Relaxed structures: P3112 V6C5(0001) on P63/mmc Os(10-11)

3 cells of V6C5(0001) on 5 of Os(10-11), with [11-20] along [2-1-1-3]; the film is strained by +4.4% and −3.9% in the plane and +0.0% along its normal. The learned potential PET-MAD placed the film on the substrate, for up to three pairs of terminations. DFT then relaxed up to 6 Å on each side of the interface, with the rest of the substrate held and the rest of the film rigid, and the same atoms of each slab alone.

The interface (45 C, 60 Os and 54 V atoms), relaxed in r2SCAN+rVV10:
159
Lattice="1.3642 4.9194 0 -12.2781 4.9194 0 0 0 40.32" pbc="T T F"
Os -10.913 4.757 7.333
Os -8.184 4.757 7.333
Os -5.456 4.757 7.333
Os -2.728 4.757 7.333
Os 0.001 4.757 7.333
Os -4.089 2.53 7.62
Os -1.361 2.53 7.62
Os -10.91 7.45 7.62
Os -8.182 7.45 7.62
Os -5.453 7.45 7.62
Os 0.001 0.935 9.31
Os -9.549 5.855 9.31
Os -6.82 5.855 9.31
Os -4.092 5.855 9.31
Os -1.363 5.855 9.31
Os -8.183 3.592 9.621
Os -5.454 3.592 9.621
Os -2.726 3.592 9.621
Os 0.003 3.592 9.621
Os -9.547 8.511 9.621
Os -4.093 2.094 11.39
Os -1.365 2.094 11.39
Os -10.914 7.013 11.39
Os -8.186 7.013 11.39
Os -5.457 7.013 11.39
Os -9.549 4.738 11.743
Os -6.82 4.738 11.743
Os -4.092 4.738 11.743
Os -1.363 4.738 11.743
Os -10.913 9.658 11.743
Os -2.73 3.215 13.431
Os -5.461 3.217 13.461
Os 0.015 3.224 13.463
Os -6.818 8.146 13.473
Os -9.541 8.151 13.468
Os -1.352 0.955 13.795
Os -10.896 5.879 13.813
Os -8.179 5.87 13.811
Os -5.464 5.862 13.8
Os -2.732 5.855 13.785
Os -1.361 4.337 15.497
Os -6.814 4.364 15.54
Os -4.105 4.355 15.529
Os -10.895 9.301 15.527
Os -9.543 4.399 15.589
Os -2.734 2.095 15.822
Os 0.027 2.126 15.912
Os -6.837 7.016 15.914
Os -4.095 7.005 15.885
Os -9.554 7.053 15.922
Os -2.729 5.429 17.541
Os -0.11 5.481 17.5
Os -5.373 5.437 17.651
Os -8.211 5.479 17.679
Os -10.809 5.554 17.681
Os -6.812 3.138 17.901
Os -4.081 3.135 17.962
Os -1.368 3.187 17.968
Os -8.174 8.139 17.998
Os -10.867 8.225 17.979
C -2.836 1.636 18.772
C -0.117 0.451 18.916
C -6.764 4.826 18.961
V -3.294 5.846 20.034
V -9.191 6.817 20.02
V 0.262 2.318 20.081
V -5.463 3.678 20.119
V -8.321 4.145 20.104
V -0.445 5.168 20.106
V -6.266 6.343 20.2
V -2.594 3 20.292
V -11.26 4.553 20.274
C -2.154 4.674 21.231
C -5.008 5.28 21.237
C -7.907 5.779 21.238
C -10.795 6.211 21.247
C -1.392 1.878 21.298
C -4.255 2.489 21.256
C -7.134 3.045 21.264
C 0.729 4.021 21.269
C -8.656 8.425 21.286
V -0.802 3.577 22.392
V -3.907 4.205 22.409
V -6.749 4.543 22.435
V -9.424 5.222 22.382
V -1.738 6.153 22.415
V -4.422 6.916 22.373
V -7.539 7.432 22.428
V -10.399 7.739 22.411
V -0.267 0.834 22.465
C 0.276 2.41 23.64
C -5.459 3.58 23.635
C -8.354 4.067 23.64
C -0.471 5.189 23.641
C -3.357 5.72 23.636
C -9.102 6.831 23.639
V -1.275 1.826 24.917
V -4.384 2.384 24.858
V -7.062 3.107 24.85
V 0.618 4.023 24.858
V -2.06 4.747 24.85
V -4.913 5.105 24.917
V -8.022 5.663 24.858
V -10.7 6.387 24.85
V -8.551 8.385 24.917
C -0.142 0.788 26.02
C -3.007 1.351 26.009
C -0.922 3.501 26.032
C -3.78 4.068 26.02
C -6.645 4.63 26.009
C -9.563 5.141 26.032
C -4.561 6.78 26.032
C -7.418 7.348 26.02
C -10.283 7.91 26.009
V -2.651 3.029 27.124
V -11.291 4.668 27.124
V -6.289 6.308 27.124
V 0.456 2.475 27.179
V -5.497 3.385 27.2
V -8.184 4.114 27.179
V -0.494 5.025 27.2
V -3.182 5.754 27.179
V -9.134 6.665 27.2
C -4.204 2.429 28.404
C -7.092 2.938 28.403
C 0.798 4.069 28.404
C -2.09 4.578 28.403
C -7.842 5.709 28.404
C -10.73 6.218 28.403
V -0.023 0.718 29.541
V -3.661 3.998 29.541
V -7.299 7.277 29.541
V -0.815 3.617 29.638
V -9.456 5.257 29.638
V -4.453 6.897 29.638
V -3.113 1.274 29.651
V -6.751 4.554 29.651
V -10.389 7.833 29.651
C 0.343 2.418 30.804
C -2.539 2.956 30.758
C -5.424 3.509 30.82
C -8.297 4.058 30.804
C -11.179 4.596 30.758
C -0.422 5.149 30.82
C -3.295 5.697 30.804
C -6.177 6.235 30.758
C -9.062 6.789 30.82
V -1.232 1.822 31.787
V -4.87 5.101 31.787
V -8.508 8.381 31.787
V -4.138 2.542 31.892
V 0.865 4.181 31.892
V -2.244 4.514 31.905
V -7.776 5.821 31.892
V -10.884 6.154 31.905
V -5.882 7.793 31.905
C -0.103 0.781 32.996
C -3.741 4.06 32.996
C -7.379 7.34 32.996

The strained slab of P3112 V6C5(0001) alone (45 C and 54 V atoms), relaxed in r2SCAN+rVV10:
99
Lattice="1.3642 4.9194 0 -12.2781 4.9194 0 0 0 28" pbc="T T F"
C -3.088 1.388 7.021
C -6.726 4.667 7.021
C -10.364 7.947 7.021
V 0.435 2.524 8.082
V -5.535 3.635 8.093
V -8.205 4.163 8.082
V -0.532 5.274 8.093
V -3.202 5.803 8.082
V -9.172 6.914 8.093
V -2.662 2.914 8.2
V -11.302 4.554 8.2
V -6.3 6.194 8.2
C -1.392 1.916 9.209
C -4.253 2.456 9.229
C -7.122 3.003 9.199
C 0.749 4.096 9.229
C -2.119 4.643 9.199
C -5.029 5.196 9.209
C -7.891 5.736 9.229
C -10.76 6.283 9.199
C -8.667 8.475 9.209
V -0.265 0.875 10.408
V -0.797 3.591 10.364
V -3.903 4.154 10.408
V -6.742 4.512 10.433
V -9.437 5.231 10.364
V -1.74 6.151 10.433
V -4.435 6.87 10.364
V -7.541 7.434 10.408
V -10.38 7.791 10.433
C 0.29 2.418 11.617
C -5.457 3.555 11.619
C -8.35 4.058 11.617
C -0.455 5.195 11.619
C -3.347 5.698 11.617
C -9.095 6.835 11.619
V -4.375 2.382 12.838
V -7.053 3.106 12.831
V 0.627 4.021 12.838
V -2.051 4.745 12.831
V -8.013 5.661 12.838
V -10.691 6.385 12.831
V -1.266 1.824 12.897
V -4.904 5.103 12.897
V -8.542 8.383 12.897
C -0.133 0.786 14
C -2.998 1.349 13.989
C -0.913 3.499 14.012
C -3.771 4.066 14
C -6.636 4.628 13.989
C -9.553 5.139 14.012
C -4.551 6.779 14.012
C -7.409 7.346 14
C -10.274 7.908 13.989
V -2.642 3.027 15.104
V -11.282 4.666 15.104
V -6.28 6.306 15.104
V 0.465 2.473 15.159
V -5.488 3.383 15.18
V -8.175 4.113 15.159
V -0.485 5.023 15.18
V -3.173 5.752 15.159
V -9.125 6.663 15.18
C -4.195 2.427 16.384
C -7.083 2.936 16.383
C 0.807 4.067 16.384
C -2.08 4.576 16.383
C -7.833 5.707 16.384
C -10.72 6.216 16.383
V -0.014 0.716 17.521
V -3.651 3.996 17.521
V -7.289 7.275 17.521
V -3.104 1.272 17.632
V -0.806 3.615 17.618
V -6.742 4.552 17.632
V -9.446 5.255 17.618
V -4.444 6.895 17.618
V -10.38 7.831 17.632
C -2.53 2.954 18.738
C -11.17 4.594 18.738
C -6.168 6.233 18.738
C 0.352 2.416 18.785
C -5.415 3.507 18.801
C -8.288 4.056 18.785
C -0.413 5.147 18.801
C -3.286 5.696 18.785
C -9.053 6.787 18.801
V -1.223 1.82 19.767
V -4.861 5.099 19.767
V -8.499 8.379 19.767
V -4.129 2.54 19.872
V 0.874 4.179 19.872
V -2.235 4.512 19.885
V -7.766 5.819 19.872
V -10.875 6.152 19.885
V -5.873 7.791 19.885
C -0.094 0.779 20.977
C -3.732 4.058 20.977
C -7.37 7.338 20.977
